Relaxed crystal structures

MoO3 (Pnma), no spin, relaxed in r2SCAN+rVV10:
{"group": "Pbnm", "cell": {"a": 3.907, "b": 13.766, "c": 3.677}, "sites": [["Mo", "4c", 0.0779, 0.105, 0.25], ["O", "4c", 0.0345, 0.2256, 0.25], ["O", "4c", 0.5205, 0.0889, 0.25], ["O", "4c", 0.4999, 0.4338, 0.25]]}

Nb2Mo3O14 (Cm), no spin, relaxed in r2SCAN+rVV10:
{"group": "Im", "cell": {"a": 3.771, "b": 33.73, "c": 3.953, "beta": 89.87}, "sites": [["Mo", "2a", 0.05, 0, 0.08], ["Nb", "4b", -0.0342, 0.1106, 0.0495], ["Mo", "4b", 0.9663, 0.3081, 0.3992], ["O", "2a", 0.0191, 0, 0.5127], ["O", "2a", 0.5067, 0, 0.0107], ["O", "4b", -0.0231, 0.0548, 0.002], ["O", "4b", -0.0357, 0.1121, 0.5016], ["O", "4b", -0.0341, 0.374, 0.4894], ["O", "4b", -0.0339, 0.1769, 0.9767], ["O", "4b", -0.0338, 0.2589, 0.4559], ["O", "4b", -0.0337, 0.3132, 0.9636]]}

Nb3V5O20 (P4), relaxed in r2SCAN+rVV10:
{"group": "P4", "cell": {"a": 6.543, "c": 8.173}, "sites": [["Nb", "1a", 0, 0, 0.096], ["Nb", "1a", 0, 0, 0.5967], ["Nb", "1b", 0.5, 0.5, 0.4149], ["V", "1b", 0.5, 0.5, 0.9074], ["V", "2c", 0, 0.5, 0.2512], ["V", "2c", 0, 0.5, 0.7604], ["O", "1a", 0, 0, 0.8802], ["O", "1a", 0, 0, 0.3801], ["O", "1b", 0.5, 0.5, 0.6273], ["O", "1b", 0.5, 0.5, 0.1039], ["O", "4d", 0.0579, 0.2946, 0.1326], ["O", "4d", 0.4422, 0.2077, 0.3681], ["O", "4d", 0.0477, 0.2953, 0.6374], ["O", "4d", 0.4564, 0.217, 0.8724]]}

NbVO5 (P4/n), no spin, relaxed in r2SCAN+rVV10:
{"group": "P4/n", "origin": 2, "cell": {"a": 6.467, "c": 4.315}, "sites": [["V", "2c", 0.25, 0.25, 0.1562], ["Nb", "2b", 0.25, 0.75, 0.5], ["O", "2c", 0.25, 0.25, 0.7874], ["O", "8g", 0.3093, 0.5243, 0.2549]]}

Nb5V7O30 (P2), relaxed in r2SCAN+rVV10:
{"group": "P2", "cell": {"a": 9.262, "b": 4.101, "c": 14.67, "beta": 108.48}, "sites": [["V", "1a", 0, 0.175, 0], ["V", "1c", 0.5, 0.8037, 0], ["V", "2e", 0.328, 0.4903, 0.1582], ["V", "2e", 0.8295, 0.4885, 0.1603], ["V", "1d", 0.5, 0.4887, 0.5], ["Nb", "1b", 0, 0.4899, 0.5], ["Nb", "2e", 0.659, 0.1691, 0.327], ["Nb", "2e", 0.168, 0.8093, 0.3273], ["O", "1a", 0, 0.7879, 0], ["O", "1c", 0.5, 0.1908, 0], ["O", "2e", 0.6591, 0.7381, 0.3269], ["O", "2e", 0.1681, 0.2404, 0.3274], ["O", "2e", 0.1272, 0.2604, 0.9245], ["O", "2e", 0.1669, 0.2658, 0.107], ["O", "2e", 0.6276, 0.7178, 0.9257], ["O", "2e", 0.6684, 0.7136, 0.1072], ["O", "2e", 0.7944, 0.2514, 0.2472], ["O", "2e", 0.5305, 0.2541, 0.4118], ["O", "2e", 0.8325, 0.2331, 0.4453], ["O", "2e", 0.4787, 0.2445, 0.2116], ["O", "2e", 0.2981, 0.7328, 0.2451], ["O", "2e", 0.0312, 0.7443, 0.4049], ["O", "2e", 0.3434, 0.7239, 0.4464], ["O", "2e", 0.9831, 0.7288, 0.2128]]}

NbReO6 (P21/m), relaxed in r2SCAN+rVV10:
{"group": "P2_1/m", "cell": {"a": 5.134, "b": 5.352, "c": 7.685, "beta": 90.79}, "sites": [["Re", "2e", 0.2546, 0.25, 0.2868], ["Nb", "2e", 0.2417, 0.25, 0.7962], ["O", "2e", 0.1504, 0.25, 0.4995], ["O", "2e", 0.3496, 0.25, 0.017], ["O", "4f", 0.4884, 0.497, 0.3002], ["O", "4f", 0.0036, 0.4867, 0.2043]]}

NbReO6 (P-421m), no spin, relaxed in r2SCAN+rVV10:
{"group": "P-42_1m", "cell": {"a": 4.664, "c": 8.862}, "sites": [["Nb", "2c", 0, 0.5, 0.0967], ["Re", "2c", 0, 0.5, 0.7165], ["O", "4e", 0.1966, 0.6966, 0.918], ["O", "4e", 0.2027, 0.7027, 0.6004], ["O", "4e", 0.2243, 0.7243, 0.2331]]}

Nb5V7O30 (Pm), relaxed in r2SCAN+rVV10:
{"group": "Pm", "cell": {"a": 12.201, "b": 10.963, "c": 4.022, "beta": 90.07}, "sites": [["V", "1a", 0.1, 0, 0.895], ["Nb", "2c", 0.1156, 0.3251, 0.9246], ["Nb", "1a", 0.3973, 0, 0.9179], ["V", "2c", 0.4114, 0.3326, 0.8991], ["Nb", "1b", 0.9077, 0.5, 0.0967], ["V", "2c", 0.8974, 0.1626, 0.099], ["Nb", "1b", 0.6062, 0.5, 0.1021], ["V", "2c", 0.6104, 0.1629, 0.0989], ["O", "1a", 0.0966, 0, 0.501], ["O", "2c", 0.1157, 0.3252, 0.4849], ["O", "1a", 0.3968, 0, 0.4772], ["O", "2c", 0.413, 0.3339, 0.5057], ["O", "1b", 0.912, 0.5, 0.5352], ["O", "2c", 0.8987, 0.1623, 0.4928], ["O", "1b", 0.6062, 0.5, 0.5397], ["O", "2c", 0.6094, 0.1616, 0.4925], ["O", "1a", 0.9276, 0, -0.0019], ["O", "2c", 0.9392, 0.3245, 0.0114], ["O", "1a", 0.577, 0, 0.0011], ["O", "2c", 0.574, 0.3262, 0.0103], ["O", "1b", 0.0806, 0.5, -0.0018], ["O", "2c", 0.0656, 0.1576, 0.0024], ["O", "1b", 0.4361, 0.5, -0.0032], ["O", "2c", 0.4441, 0.1687, -0.0055], ["O", "1a", 0.2416, 0, -0.0192], ["O", "2c", 0.2706, 0.3225, -0.0086], ["O", "1b", 0.7574, 0.5, 0.0206], ["O", "2c", 0.7539, 0.168, 0.01]]}

NbVO5 (P21/m), no spin, relaxed in r2SCAN+rVV10:
{"group": "P2_1/m", "cell": {"a": 12.294, "b": 3.689, "c": 4, "beta": 89.67}, "sites": [["V", "2e", 0.0926, 0.25, 0.8964], ["Nb", "2e", 0.3865, 0.25, 0.9298], ["O", "2e", 0.0931, 0.25, 0.501], ["O", "2e", 0.389, 0.25, 0.4858], ["O", "2e", 0.9351, 0.25, 0.0115], ["O", "2e", 0.5672, 0.25, -0.0016], ["O", "2e", 0.2332, 0.25, 0.9912]]}

NbVO5 (Pnma), relaxed in r2SCAN+rVV10:
{"group": "Pnma", "cell": {"a": 7.633, "b": 6.813, "c": 7.487}, "sites": [["Nb", "4c", 0.1407, 0.25, 0.2592], ["V", "4c", 0.884, 0.25, 0.8549], ["O", "8d", 0.1118, 0.5408, 0.2698], ["O", "4c", 0.6982, 0.25, -0.0165], ["O", "4c", 0.0536, 0.25, 0.0011], ["O", "4c", 0.3652, 0.25, 0.1888]]}
